Relaxed structures from a DFT study of Sn at the coincidence interface of Cu(111) with two sheets of graphene

They can include metastable forms and reference structures, such as a clean host or a free molecule. Learned potentials proposed many of the starting structures, and made any amorphous part.

A periodic cell (Cu107Sn), relaxed in r2SCAN+rVV10:
108
Lattice="10.6787 0 0 0 10.6787 0 0 0 10.6787" pbc="T T T"
Cu 0.015 0 0
Cu 3.543 0 0
Sn 7.119 0 0
Cu 1.778 1.786 0.001
Cu 5.279 1.841 -0.001
Cu 8.96 1.841 0
Cu 0.018 3.578 0
Cu 3.541 3.578 0
Cu 7.12 3.576 0
Cu 1.779 5.339 0
Cu 5.332 5.339 0.001
Cu 8.905 5.339 -0.001
Cu 0.018 7.1 0
Cu 3.541 7.101 0
Cu 7.117 7.102 0
Cu 5.277 8.838 0
Cu 8.959 8.837 0.001
Cu 1.78 8.892 0
Cu 1.78 -0.001 1.787
Cu 5.278 -0.001 1.841
Cu 8.96 -0.001 1.841
Cu 0.017 1.791 1.793
Cu 3.542 1.792 1.793
Cu 7.119 1.84 1.841
Cu 1.779 3.567 1.787
Cu 5.327 3.577 1.792
Cu 8.911 3.577 1.792
Cu 0.007 5.34 1.786
Cu 3.552 5.339 1.787
Cu 7.119 5.34 1.786
Cu 1.78 7.112 1.787
Cu 5.327 7.102 1.792
Cu 8.91 7.102 1.792
Cu 7.119 8.838 1.84
Cu 0.017 8.886 1.792
Cu 3.543 8.886 1.793
Cu 0.018 -0.001 3.579
Cu 3.542 0 3.579
Cu 7.119 -0.001 3.576
Cu 1.78 1.787 3.568
Cu 5.327 1.792 3.577
Cu 8.911 1.791 3.578
Cu 0.006 3.567 3.567
Cu 3.552 3.567 3.567
Cu 7.119 3.577 3.578
Cu 1.779 5.339 3.564
Cu 5.332 5.339 3.567
Cu 8.905 5.34 3.567
Cu 0.007 7.112 3.567
Cu 3.552 7.111 3.567
Cu 7.119 7.101 3.578
Cu 1.78 8.891 3.567
Cu 5.327 8.886 3.577
Cu 8.91 8.886 3.577
Cu 1.779 0 5.339
Cu 5.333 0 5.339
Cu 8.904 -0.001 5.339
Cu 0.007 1.787 5.34
Cu 3.552 1.787 5.339
Cu 7.119 1.785 5.339
Cu 1.78 3.565 5.34
Cu 5.332 3.567 5.34
Cu 8.906 3.567 5.339
Cu 0.004 5.339 5.339
Cu 3.554 5.339 5.339
Cu 7.119 5.339 5.339
Cu 1.779 7.113 5.339
Cu 5.332 7.111 5.34
Cu 8.906 7.112 5.339
Cu 0.007 8.891 5.34
Cu 3.552 8.891 5.339
Cu 7.118 8.893 5.339
Cu 0.017 0 7.1
Cu 3.541 0 7.101
Cu 7.118 0.001 7.102
Cu 1.779 1.787 7.111
Cu 5.327 1.792 7.102
Cu 8.911 1.792 7.101
Cu 0.007 3.567 7.112
Cu 3.552 3.566 7.112
Cu 7.118 3.577 7.101
Cu 1.779 5.339 7.115
Cu 5.332 5.338 7.112
Cu 8.905 5.339 7.112
Cu 0.007 7.111 7.112
Cu 3.552 7.111 7.112
Cu 7.118 7.101 7.101
Cu 1.779 8.891 7.111
Cu 5.326 8.887 7.101
Cu 8.91 8.886 7.102
Cu 5.278 0 8.838
Cu 8.959 0 8.837
Cu 7.119 1.841 8.838
Cu 7.118 8.838 8.838
Cu 1.778 0 8.892
Cu 0.016 1.792 8.886
Cu 3.541 1.792 8.887
Cu 1.779 3.567 8.892
Cu 5.327 3.576 8.887
Cu 8.911 3.577 8.887
Cu 0.006 5.339 8.892
Cu 3.552 5.339 8.893
Cu 7.118 5.339 8.893
Cu 1.78 7.111 8.892
Cu 5.326 7.101 8.887
Cu 8.91 7.102 8.887
Cu 0.016 8.886 8.886
Cu 3.542 8.887 8.886

A periodic cell (Cu108Sn), relaxed in r2SCAN+rVV10:
109
Lattice="10.6787 0 0 0 10.6787 0 0 0 10.6787" pbc="T T T"
Cu 0.068 7.152 0.07
Cu 3.488 7.152 0.069
Sn 1.779 0.079 1.778
Cu 5.423 0.119 1.779
Cu 8.813 0.118 1.779
Cu 7.117 1.831 1.779
Cu 3.631 1.898 1.777
Cu 10.605 1.899 1.779
Cu 1.78 3.637 1.778
Cu 5.438 3.556 1.778
Cu 8.796 3.554 1.778
Cu 3.814 5.236 1.777
Cu 10.415 5.232 1.778
Cu 7.118 5.381 1.778
Cu 1.774 6.105 1.779
Cu 5.378 7.149 1.778
Cu 8.858 7.149 1.778
Cu 1.782 8.189 1.777
Cu 3.863 9.042 1.78
Cu 7.118 8.952 1.778
Cu 10.377 9.04 1.78
Cu 0.069 7.152 3.488
Cu 3.487 7.152 3.486
Cu 3.638 0.077 3.638
Cu 7.119 0.05 3.592
Cu 10.598 0.076 3.639
Cu 5.373 1.839 3.596
Cu 8.863 1.84 3.596
Cu 1.778 1.897 3.631
Cu 3.603 3.594 3.603
Cu 7.117 3.615 3.595
Cu 10.634 3.594 3.604
Cu 5.372 5.392 3.597
Cu 8.863 5.391 3.599
Cu 7.119 7.162 3.57
Cu 5.385 8.937 3.608
Cu 8.853 8.936 3.608
Cu 1.779 5.235 3.818
Cu 1.778 9.041 3.86
Cu 5.332 7.162 5.331
Cu 8.903 7.16 5.333
Cu 5.37 0.047 5.37
Cu 8.866 0.047 5.371
Cu 1.778 0.118 5.424
Cu 3.595 1.839 5.373
Cu 7.118 1.836 5.363
Cu 10.641 1.839 5.373
Cu 1.778 3.555 5.44
Cu 5.361 3.619 5.362
Cu 8.873 3.62 5.362
Cu 3.599 5.393 5.373
Cu 7.117 5.402 5.357
Cu 10.637 5.392 5.373
Cu 1.778 7.15 5.378
Cu 3.607 8.937 5.383
Cu 7.118 8.928 5.362
Cu 10.628 8.937 5.385
Cu 7.117 0.041 7.117
Cu 3.591 0.051 7.117
Cu 10.645 0.051 7.118
Cu 1.779 1.83 7.117
Cu 5.362 1.836 7.117
Cu 8.873 1.835 7.118
Cu 3.595 3.615 7.117
Cu 7.118 3.623 7.118
Cu 10.639 3.615 7.118
Cu 1.778 5.381 7.118
Cu 5.358 5.403 7.118
Cu 8.878 5.403 7.118
Cu 3.57 7.163 7.117
Cu 7.118 7.163 7.118
Cu 10.665 7.163 7.118
Cu 5.362 8.928 7.117
Cu 8.873 8.929 7.118
Cu 1.778 8.953 7.118
Cu 1.779 0.119 8.812
Cu 1.778 3.554 8.796
Cu 5.369 0.047 8.864
Cu 8.865 0.048 8.865
Cu 3.595 1.84 8.861
Cu 7.117 1.835 8.872
Cu 10.641 1.839 8.862
Cu 5.362 3.62 8.873
Cu 8.873 3.618 8.873
Cu 3.598 5.392 8.862
Cu 7.118 5.403 8.878
Cu 10.637 5.391 8.863
Cu 1.778 7.15 8.858
Cu 5.332 7.161 8.903
Cu 8.904 7.161 8.904
Cu 3.607 8.937 8.851
Cu 7.118 8.929 8.873
Cu 10.627 8.938 8.851
Cu 1.779 5.234 10.418
Cu 1.777 9.042 10.374
Cu 3.637 0.076 10.596
Cu 7.117 0.051 10.644
Cu 10.597 0.078 10.597
Cu 5.372 1.839 10.639
Cu 8.862 1.839 10.641
Cu 1.779 1.898 10.605
Cu 3.603 3.594 10.631
Cu 7.117 3.615 10.639
Cu 10.633 3.592 10.632
Cu 5.372 5.392 10.637
Cu 8.862 5.391 10.637
Cu 5.384 8.937 10.627
Cu 8.852 8.938 10.628
Cu 7.118 7.163 10.665

A periodic cell (C52Cu83Sn), relaxed in r2SCAN+rVV10 with the first 38 atoms held:
136
Lattice="7.5521 4.3602 0 -7.5521 4.3602 0 0 0 22.0995" pbc="T T T"
C -0.976 0.972 15.995
C 1.734 1.643 15.992
C 3.09 1.979 15.993
C -0.589 2.314 15.988
C 0.766 2.649 15.987
C -2.912 2.985 15.992
C -1.557 3.321 15.987
C 3.477 3.32 15.992
C -5.236 3.655 15.992
C 4.833 3.656 15.995
C -3.881 3.991 15.993
C 1.154 3.991 15.98
C 2.509 4.326 15.987
C -6.204 4.662 15.993
C -1.17 4.662 15.98
C 0.186 4.997 15.978
C 5.22 4.997 15.995
C -3.493 5.333 15.992
C -2.138 5.668 15.987
C 2.897 5.668 15.988
C 4.252 6.003 15.995
C 0.573 6.339 15.98
C 1.929 6.674 15.987
C -1.75 7.01 15.988
C -0.395 7.345 15.987
C -0.008 8.686 15.992
Cu -1.072 1.363 19.25
Cu 5.219 3.543 19.25
Cu 3.962 5.725 19.25
Cu 1.446 1.365 19.251
Cu -4.851 3.544 19.251
Cu -2.331 3.541 19.253
Cu 0.188 3.544 19.256
Cu 2.705 3.545 19.253
Cu -3.59 5.722 19.251
Cu -1.074 5.722 19.256
Cu 1.443 5.726 19.256
Cu 0.183 7.905 19.253
Cu -2.328 2.091 1.213
Cu 0.192 2.092 1.217
Cu 2.707 2.088 1.218
Cu -6.107 4.272 1.218
Cu -3.588 4.27 1.216
Cu -1.068 4.272 1.218
Cu 1.448 4.271 1.216
Cu 3.965 4.269 1.214
Cu 6.482 4.271 1.216
Cu -2.329 6.449 1.218
Cu 0.186 6.453 1.219
Cu 2.705 6.451 1.214
Cu -1.067 1.365 3.259
Cu 1.449 1.365 3.268
Cu -4.847 3.545 3.26
Cu -2.325 3.544 3.26
Cu 0.192 3.545 3.266
Cu 2.708 3.542 3.259
Cu 5.224 3.542 3.259
Cu -3.586 5.721 3.267
Cu -1.068 5.723 3.269
Cu 1.447 5.725 3.26
Cu 3.966 5.724 3.253
Cu 0.188 7.906 3.267
Cu 0.184 0.637 5.314
Cu -3.59 2.815 5.296
Cu -1.07 2.815 5.309
Cu 1.447 2.814 5.315
Cu 3.962 2.811 5.309
Cu -4.85 4.991 5.314
Cu -2.33 4.991 5.315
Cu 0.187 4.996 5.315
Cu 2.702 4.994 5.296
Cu 5.221 4.994 5.295
Cu -1.076 7.175 5.314
Cu 1.441 7.176 5.309
Cu -2.328 2.088 7.337
Cu 1.454 4.272 7.35
Cu 3.965 4.268 7.339
Cu 6.476 4.271 7.348
Cu 2.706 6.449 7.339
Cu 0.193 2.094 7.353
Cu 2.71 2.084 7.354
Cu -6.11 4.269 7.354
Cu -3.588 4.262 7.35
Cu -1.064 4.268 7.354
Cu -2.331 6.443 7.354
Cu 0.187 6.453 7.354
Cu -1.008 1.364 9.39
Cu 1.45 1.363 9.391
Cu 0.192 3.544 9.389
Cu 2.679 3.488 9.396
Cu 5.257 3.487 9.393
Cu -4.876 3.594 9.395
Cu -2.298 3.593 9.394
Cu -3.585 5.719 9.391
Cu -1.067 5.721 9.392
Cu 1.389 5.723 9.396
Cu 0.191 7.904 9.389
Sn 3.967 5.72 9.75
C -0.012 0.06 12.736
C 0.376 1.402 12.73
C 1.731 1.738 12.715
C 2.119 3.079 12.737
C -0.205 3.75 12.725
C 1.151 4.086 12.736
C -2.529 4.421 12.743
C -1.173 4.756 12.722
C -4.852 5.091 12.726
C -3.497 5.427 12.727
C -0.786 6.098 12.714
C 0.57 6.433 12.733
C -3.11 6.769 12.74
C -1.754 7.105 12.738
C 0.957 7.775 12.733
C -1.947 2.073 12.81
C -0.592 2.408 12.751
C -4.272 2.745 12.813
C -2.915 3.08 12.803
C 3.474 3.415 12.777
C -5.239 3.75 12.753
C 6.185 4.085 12.77
C 3.861 4.755 12.836
C 5.218 5.091 12.829
C 1.538 5.427 12.767
C 2.892 5.763 12.829
Cu 0.184 0.638 21.276
Cu -3.592 2.815 21.276
Cu -1.072 2.817 21.278
Cu 1.446 2.816 21.278
Cu 3.961 2.813 21.277
Cu -4.851 4.995 21.276
Cu -2.333 4.994 21.278
Cu 0.186 4.997 21.28
Cu 2.704 4.997 21.277
Cu 5.219 4.996 21.275
Cu -1.076 7.176 21.277
Cu 1.441 7.178 21.279

A periodic cell (C52Cu83Sn), relaxed in r2SCAN+rVV10 with the first 38 atoms held:
136
Lattice="7.5521 4.3602 0 -7.5521 4.3602 0 0 0 22.0995" pbc="T T T"
C -0.976 0.972 15.995
C 1.734 1.643 15.992
C 3.09 1.979 15.993
C -0.589 2.314 15.988
C 0.766 2.649 15.987
C -2.912 2.985 15.992
C -1.557 3.321 15.987
C 3.477 3.32 15.992
C -5.236 3.655 15.992
C 4.833 3.656 15.995
C -3.881 3.991 15.993
C 1.154 3.991 15.98
C 2.509 4.326 15.987
C -6.204 4.662 15.993
C -1.17 4.662 15.98
C 0.186 4.997 15.978
C 5.22 4.997 15.995
C -3.493 5.333 15.992
C -2.138 5.668 15.987
C 2.897 5.668 15.988
C 4.252 6.003 15.995
C 0.573 6.339 15.98
C 1.929 6.674 15.987
C -1.75 7.01 15.988
C -0.395 7.345 15.987
C -0.008 8.686 15.992
Cu -1.072 1.363 19.25
Cu 5.219 3.543 19.25
Cu 3.962 5.725 19.25
Cu 1.446 1.365 19.251
Cu -4.851 3.544 19.251
Cu -2.331 3.541 19.253
Cu 0.188 3.544 19.256
Cu 2.705 3.545 19.253
Cu -3.59 5.722 19.251
Cu -1.074 5.722 19.256
Cu 1.443 5.726 19.256
Cu 0.183 7.905 19.253
Cu -2.326 2.096 1.218
Cu 0.193 2.095 1.216
Cu 2.713 2.097 1.218
Cu -6.099 4.277 1.214
Cu -3.581 4.276 1.217
Cu -1.065 4.272 1.219
Cu 1.452 4.274 1.219
Cu 3.968 4.277 1.217
Cu 6.486 4.276 1.214
Cu -2.324 6.455 1.216
Cu 0.193 6.455 1.215
Cu 2.71 6.455 1.216
Cu -1.064 1.372 3.26
Cu 1.458 1.372 3.26
Cu 0.197 3.548 3.267
Cu -4.837 3.552 3.26
Cu -2.321 3.551 3.268
Cu 2.715 3.55 3.268
Cu 5.23 3.552 3.259
Cu -3.577 5.732 3.266
Cu -1.062 5.729 3.26
Cu 1.455 5.729 3.26
Cu 3.97 5.732 3.266
Cu 0.197 7.912 3.254
Cu 0.195 0.644 5.297
Cu -3.583 2.826 5.313
Cu -1.064 2.82 5.315
Cu 1.455 2.82 5.315
Cu 3.972 2.824 5.314
Cu -4.838 5.005 5.31
Cu -2.32 5.003 5.315
Cu 0.195 5 5.309
Cu 2.709 5.004 5.314
Cu 5.227 5.005 5.307
Cu -1.065 7.183 5.296
Cu 1.454 7.184 5.297
Cu -6.094 4.28 7.34
Cu 6.493 4.281 7.338
Cu -2.311 6.463 7.349
Cu 0.2 6.46 7.34
Cu 2.711 6.463 7.349
Cu -2.323 2.1 7.352
Cu 0.2 2.094 7.352
Cu 2.724 2.099 7.355
Cu -3.574 4.285 7.353
Cu -1.055 4.277 7.356
Cu 1.456 4.275 7.355
Cu 3.975 4.284 7.352
Cu -1.086 1.43 9.393
Cu 1.495 1.427 9.4
Cu -4.772 3.556 9.393
Cu -2.315 3.557 9.389
Cu 0.205 3.555 9.392
Cu 2.724 3.554 9.389
Cu 5.182 3.557 9.392
Cu -3.569 5.736 9.389
Cu -1.082 5.685 9.4
Cu 1.493 5.682 9.395
Cu 3.978 5.736 9.385
Sn 0.206 7.919 9.753
C -1.999 1.915 12.743
C -0.644 2.251 12.748
C -4.323 2.587 12.748
C -2.967 2.922 12.726
C 2.067 2.922 12.721
C 3.422 3.258 12.727
C -0.256 3.593 12.726
C 1.099 3.928 12.727
C -2.58 4.264 12.723
C -1.225 4.599 12.731
C 3.81 4.599 12.735
C -3.548 5.27 12.726
C 2.842 5.606 12.74
C -3.162 6.612 12.737
C 0.324 1.246 12.789
C 1.679 1.58 12.75
C -5.29 3.593 12.786
C 6.132 3.928 12.812
C -4.904 4.934 12.751
C 5.165 4.934 12.766
C 1.486 5.27 12.751
C -0.838 5.94 12.775
C 0.518 6.275 12.802
C -1.807 6.947 12.782
C 0.906 7.617 12.831
C -0.064 8.625 12.836
Cu 0.187 0.639 21.277
Cu -3.591 2.819 21.276
Cu -1.073 2.816 21.277
Cu 1.447 2.817 21.278
Cu 3.965 2.819 21.276
Cu -4.845 4.999 21.277
Cu -2.329 4.998 21.278
Cu 0.187 4.997 21.28
Cu 2.704 4.998 21.277
Cu 5.22 4.999 21.275
Cu -1.071 7.179 21.278
Cu 1.445 7.18 21.278

A periodic cell (C52Cu83Sn), relaxed in r2SCAN+rVV10 with the first 38 atoms held:
136
Lattice="7.5521 4.3602 0 -7.5521 4.3602 0 0 0 22.0995" pbc="T T T"
C -0.976 0.972 15.995
C 1.734 1.643 15.992
C 3.09 1.979 15.993
C -0.589 2.314 15.988
C 0.766 2.649 15.987
C -2.912 2.985 15.992
C -1.557 3.321 15.987
C 3.477 3.32 15.992
C -5.236 3.655 15.992
C 4.833 3.656 15.995
C -3.881 3.991 15.993
C 1.154 3.991 15.98
C 2.509 4.326 15.987
C -6.204 4.662 15.993
C -1.17 4.662 15.98
C 0.186 4.997 15.978
C 5.22 4.997 15.995
C -3.493 5.333 15.992
C -2.138 5.668 15.987
C 2.897 5.668 15.988
C 4.252 6.003 15.995
C 0.573 6.339 15.98
C 1.929 6.674 15.987
C -1.75 7.01 15.988
C -0.395 7.345 15.987
C -0.008 8.686 15.992
Cu -1.072 1.363 19.25
Cu 5.219 3.543 19.25
Cu 3.962 5.725 19.25
Cu 1.446 1.365 19.251
Cu -4.851 3.544 19.251
Cu -2.331 3.541 19.253
Cu 0.188 3.544 19.256
Cu 2.705 3.545 19.253
Cu -3.59 5.722 19.251
Cu -1.074 5.722 19.256
Cu 1.443 5.726 19.256
Cu 0.183 7.905 19.253
Cu -2.329 2.093 1.216
Cu 0.188 2.094 1.219
Cu 2.707 2.093 1.217
Cu -6.105 4.274 1.215
Cu -3.586 4.274 1.214
Cu -1.067 4.274 1.219
Cu 1.449 4.271 1.219
Cu 3.965 4.271 1.218
Cu 6.481 4.276 1.218
Cu -2.326 6.455 1.218
Cu 0.189 6.454 1.217
Cu 2.706 6.452 1.215
Cu -1.07 1.369 3.266
Cu 1.448 1.369 3.261
Cu -4.844 3.548 3.255
Cu -2.325 3.549 3.26
Cu 0.191 3.549 3.269
Cu 2.709 3.545 3.267
Cu 5.226 3.547 3.268
Cu -3.583 5.728 3.26
Cu -1.065 5.729 3.267
Cu 1.45 5.726 3.26
Cu 3.966 5.725 3.26
Cu 0.189 7.909 3.26
Cu 0.184 0.641 5.308
Cu -3.589 2.819 5.297
Cu -1.073 2.822 5.315
Cu 1.446 2.816 5.316
Cu 3.965 2.816 5.315
Cu -4.847 5 5.297
Cu -2.328 5 5.311
Cu 0.19 4.999 5.316
Cu 2.704 4.996 5.309
Cu 5.218 5 5.313
Cu -1.07 7.181 5.315
Cu 1.444 7.179 5.296
Cu -2.333 2.098 7.349
Cu -6.103 4.276 7.339
Cu -3.586 4.275 7.339
Cu 2.707 6.455 7.34
Cu 0.186 2.095 7.355
Cu 2.708 2.088 7.352
Cu -1.066 4.28 7.356
Cu 1.453 4.271 7.358
Cu 3.963 4.269 7.353
Cu 6.482 4.28 7.352
Cu -2.32 6.453 7.354
Cu 0.197 6.458 7.351
Cu -1.069 1.372 9.386
Cu 1.42 1.422 9.398
Cu 2.712 3.545 9.391
Cu 5.23 3.548 9.387
Cu -2.267 3.551 9.396
Cu 0.192 3.551 9.393
Cu -1.062 5.731 9.39
Cu 1.424 5.678 9.403
Cu 3.997 5.675 9.392
Cu -3.55 5.779 9.397
Cu 0.134 7.914 9.394
Sn -4.842 3.55 9.756
C 0.411 1.352 12.746
C -0.557 2.358 12.728
C 2.154 3.029 12.731
C 3.509 3.365 12.733
C -0.17 3.7 12.719
C 1.185 4.036 12.721
C 6.22 4.035 12.735
C -1.139 4.706 12.727
C 3.896 4.707 12.747
C 5.252 5.042 12.743
C -0.752 6.048 12.73
C -3.075 6.719 12.736
C -1.72 7.054 12.73
C 1.766 1.688 12.761
C -1.913 2.023 12.752
C -4.235 2.692 12.829
C -2.88 3.029 12.793
C -5.206 3.7 12.837
C -7.529 4.37 12.762
C -2.494 4.37 12.766
C -4.818 5.043 12.81
C -3.462 5.377 12.775
C 1.573 5.377 12.751
C 2.928 5.712 12.785
C 0.604 6.383 12.761
C 0.99 7.724 12.802
Cu 0.184 0.638 21.277
Cu -3.592 2.817 21.277
Cu -1.075 2.818 21.277
Cu 1.444 2.816 21.278
Cu 3.962 2.815 21.276
Cu -4.849 4.997 21.277
Cu -2.331 4.998 21.279
Cu 0.187 4.998 21.28
Cu 2.703 4.996 21.278
Cu 5.218 4.997 21.275
Cu -1.073 7.179 21.277
Cu 1.444 7.179 21.278

A periodic cell (C52Cu83Sn), relaxed in r2SCAN+rVV10 with the first 38 atoms held:
136
Lattice="7.5521 4.3602 0 -7.5521 4.3602 0 0 0 22.0995" pbc="T T T"
C -0.976 0.972 15.995
C 1.734 1.643 15.992
C 3.09 1.979 15.993
C -0.589 2.314 15.988
C 0.766 2.649 15.987
C -2.912 2.985 15.992
C -1.557 3.321 15.987
C 3.477 3.32 15.992
C -5.236 3.655 15.992
C 4.833 3.656 15.995
C -3.881 3.991 15.993
C 1.154 3.991 15.98
C 2.509 4.326 15.987
C -6.204 4.662 15.993
C -1.17 4.662 15.98
C 0.186 4.997 15.978
C 5.22 4.997 15.995
C -3.493 5.333 15.992
C -2.138 5.668 15.987
C 2.897 5.668 15.988
C 4.252 6.003 15.995
C 0.573 6.339 15.98
C 1.929 6.674 15.987
C -1.75 7.01 15.988
C -0.395 7.345 15.987
C -0.008 8.686 15.992
Cu -1.072 1.363 19.25
Cu 5.219 3.543 19.25
Cu 3.962 5.725 19.25
Cu 1.446 1.365 19.251
Cu -4.851 3.544 19.251
Cu -2.331 3.541 19.253
Cu 0.188 3.544 19.256
Cu 2.705 3.545 19.253
Cu -3.59 5.722 19.251
Cu -1.074 5.722 19.256
Cu 1.443 5.726 19.256
Cu 0.183 7.905 19.253
Cu -2.329 2.095 1.215
Cu 0.189 2.094 1.215
Cu 2.707 2.095 1.217
Cu -6.105 4.274 1.219
Cu -3.59 4.277 1.218
Cu -1.071 4.275 1.216
Cu 1.45 4.276 1.215
Cu 3.968 4.276 1.217
Cu 6.483 4.273 1.217
Cu -2.33 6.456 1.219
Cu 0.189 6.455 1.217
Cu 2.708 6.457 1.218
Cu -1.068 1.369 3.259
Cu 1.449 1.369 3.26
Cu -4.844 3.55 3.269
Cu -2.328 3.551 3.259
Cu 0.191 3.551 3.255
Cu 2.71 3.552 3.26
Cu 5.225 3.551 3.268
Cu -3.587 5.732 3.267
Cu -1.07 5.731 3.261
Cu 1.451 5.732 3.261
Cu 3.969 5.732 3.265
Cu 0.19 7.909 3.267
Cu 0.187 0.64 5.308
Cu -3.589 2.825 5.314
Cu -1.073 2.822 5.296
Cu 1.447 2.823 5.297
Cu 3.961 2.825 5.315
Cu -4.851 5.004 5.315
Cu -2.334 5.004 5.309
Cu 0.187 5.003 5.298
Cu 2.707 5.005 5.31
Cu 5.224 5.003 5.313
Cu -1.073 7.179 5.314
Cu 1.446 7.181 5.315
Cu -2.322 2.103 7.348
Cu 0.191 2.099 7.339
Cu -1.069 4.279 7.341
Cu 1.449 4.279 7.34
Cu 2.702 2.101 7.352
Cu -6.106 4.276 7.356
Cu -3.588 4.284 7.355
Cu 3.969 4.284 7.352
Cu 6.487 4.276 7.352
Cu -2.332 6.458 7.355
Cu 0.189 6.453 7.351
Cu 2.712 6.46 7.354
Cu -1.096 1.325 9.391
Cu 1.48 1.325 9.401
Cu -4.845 3.555 9.392
Cu -2.387 3.555 9.398
Cu 2.772 3.554 9.394
Cu 5.229 3.555 9.387
Cu -3.584 5.735 9.392
Cu 3.969 5.735 9.385
Cu -1.095 5.787 9.398
Cu 1.481 5.786 9.396
Cu 0.193 7.916 9.389
Sn 0.193 3.556 9.755
C -4.32 2.621 12.725
C -2.964 2.956 12.745
C 3.425 3.291 12.747
C -5.289 3.627 12.721
C 6.136 3.962 12.733
C 3.812 4.633 12.74
C -4.902 4.968 12.727
C 5.168 4.968 12.74
C -3.546 5.304 12.728
C 2.844 5.639 12.746
C -3.159 6.645 12.729
C -1.804 6.98 12.729
C 0.908 7.651 12.727
C -0.061 8.657 12.741
C 0.327 1.278 12.78
C 1.682 1.614 12.768
C -1.996 1.949 12.77
C -0.642 2.283 12.815
C 2.07 2.956 12.791
C -0.255 3.626 12.835
C 1.103 3.963 12.826
C -2.577 4.298 12.753
C -1.223 4.634 12.797
C 1.49 5.304 12.781
C -0.835 5.974 12.758
C 0.521 6.309 12.754
Cu 0.185 0.637 21.277
Cu -3.591 2.819 21.276
Cu -1.073 2.818 21.278
Cu 1.445 2.818 21.278
Cu 3.961 2.818 21.276
Cu -4.851 4.998 21.276
Cu -2.335 4.998 21.279
Cu 0.185 4.998 21.28
Cu 2.705 5 21.278
Cu 5.222 4.999 21.275
Cu -1.075 7.177 21.277
Cu 1.444 7.178 21.278

A periodic cell (C52Cu83Sn), relaxed in r2SCAN+rVV10 with the first 38 atoms held:
136
Lattice="7.5521 4.3602 0 -7.5521 4.3602 0 0 0 22.0995" pbc="T T T"
C -0.976 0.972 15.995
C 1.734 1.643 15.992
C 3.09 1.979 15.993
C -0.589 2.314 15.988
C 0.766 2.649 15.987
C -2.912 2.985 15.992
C -1.557 3.321 15.987
C 3.477 3.32 15.992
C -5.236 3.655 15.992
C 4.833 3.656 15.995
C -3.881 3.991 15.993
C 1.154 3.991 15.98
C 2.509 4.326 15.987
C -6.204 4.662 15.993
C -1.17 4.662 15.98
C 0.186 4.997 15.978
C 5.22 4.997 15.995
C -3.493 5.333 15.992
C -2.138 5.668 15.987
C 2.897 5.668 15.988
C 4.252 6.003 15.995
C 0.573 6.339 15.98
C 1.929 6.674 15.987
C -1.75 7.01 15.988
C -0.395 7.345 15.987
C -0.008 8.686 15.992
Cu -1.072 1.363 19.25
Cu 5.219 3.543 19.25
Cu 3.962 5.725 19.25
Cu 1.446 1.365 19.251
Cu -4.851 3.544 19.251
Cu -2.331 3.541 19.253
Cu 0.188 3.544 19.256
Cu 2.705 3.545 19.253
Cu -3.59 5.722 19.251
Cu -1.074 5.722 19.256
Cu 1.443 5.726 19.256
Cu 0.183 7.905 19.253
Cu -2.326 2.094 1.223
Cu 0.189 2.094 1.224
Cu 2.703 2.098 1.228
Cu -6.103 4.275 1.232
Cu -3.586 4.276 1.223
Cu -1.068 4.275 1.217
Cu 1.451 4.278 1.225
Cu 3.967 4.276 1.231
Cu 6.484 4.269 1.227
Cu -2.329 6.454 1.224
Cu 0.193 6.455 1.225
Cu 2.713 6.458 1.228
Cu -1.064 1.355 3.269
Cu 1.445 1.374 3.284
Cu 5.227 3.543 3.283
Cu -4.836 3.558 3.284
Cu -2.323 3.551 3.266
Cu 0.196 3.551 3.267
Cu 2.708 3.557 3.284
Cu -3.596 5.739 3.269
Cu -1.064 5.732 3.267
Cu 1.467 5.74 3.271
Cu 3.978 5.732 3.284
Cu 0.197 7.905 3.284
Cu 0.191 0.627 5.34
Cu -3.586 2.824 5.338
Cu -1.068 2.781 5.285
Cu 1.45 2.824 5.34
Cu 3.953 2.831 5.34
Cu -4.858 5.012 5.34
Cu -2.364 5.024 5.285
Cu 0.229 5.025 5.286
Cu 2.722 5.013 5.34
Cu 5.226 4.987 5.338
Cu -1.067 7.183 5.339
Cu 1.464 7.192 5.34
Cu -2.36 2.04 7.406
Cu 0.231 2.041 7.408
Cu 2.714 2.099 7.408
Cu -6.099 4.28 7.408
Cu -3.652 4.278 7.409
Sn -1.065 4.279 7.448
Cu 1.522 4.279 7.411
Cu 3.971 4.279 7.405
Cu 6.489 4.282 7.405
Cu -2.356 6.519 7.408
Cu 0.228 6.521 7.411
Cu 2.709 6.459 7.408
Cu -1.064 1.384 9.461
Cu 1.472 1.369 9.462
Cu -4.855 3.543 9.465
Cu 2.729 3.542 9.461
Cu 5.234 3.573 9.456
Cu -3.573 5.73 9.467
Cu 1.449 5.731 9.47
Cu 3.953 5.727 9.46
Cu 0.194 7.935 9.461
Cu -2.371 3.527 9.582
Cu 0.241 3.529 9.584
Cu -1.061 5.788 9.583
C 0.399 1.316 12.726
C 1.754 1.652 12.719
C -1.925 1.987 12.736
C -0.57 2.323 12.734
C -4.249 2.659 12.723
C -2.893 2.994 12.73
C 2.141 2.994 12.721
C 3.496 3.33 12.723
C -5.217 3.665 12.717
C -0.182 3.665 12.729
C 1.173 4 12.723
C 6.207 4 12.729
C -2.506 4.336 12.729
C -1.151 4.671 12.731
C 3.884 4.671 12.726
C -4.83 5.006 12.717
C 5.24 5.006 12.733
C -3.475 5.342 12.723
C 1.56 5.342 12.721
C 2.916 5.678 12.723
C -0.764 6.012 12.724
C 0.592 6.348 12.722
C -3.088 6.684 12.726
C -1.732 7.019 12.727
C 0.979 7.689 12.718
C 0.011 8.695 12.723
Cu 0.185 0.637 21.283
Cu -3.59 2.818 21.281
Cu -1.074 2.816 21.28
Cu 1.444 2.818 21.283
Cu 3.96 2.818 21.284
Cu -4.851 5 21.284
Cu -2.334 4.997 21.281
Cu 0.187 4.999 21.282
Cu 2.706 4.999 21.284
Cu 5.221 4.995 21.282
Cu -1.074 7.177 21.282
Cu 1.445 7.181 21.285
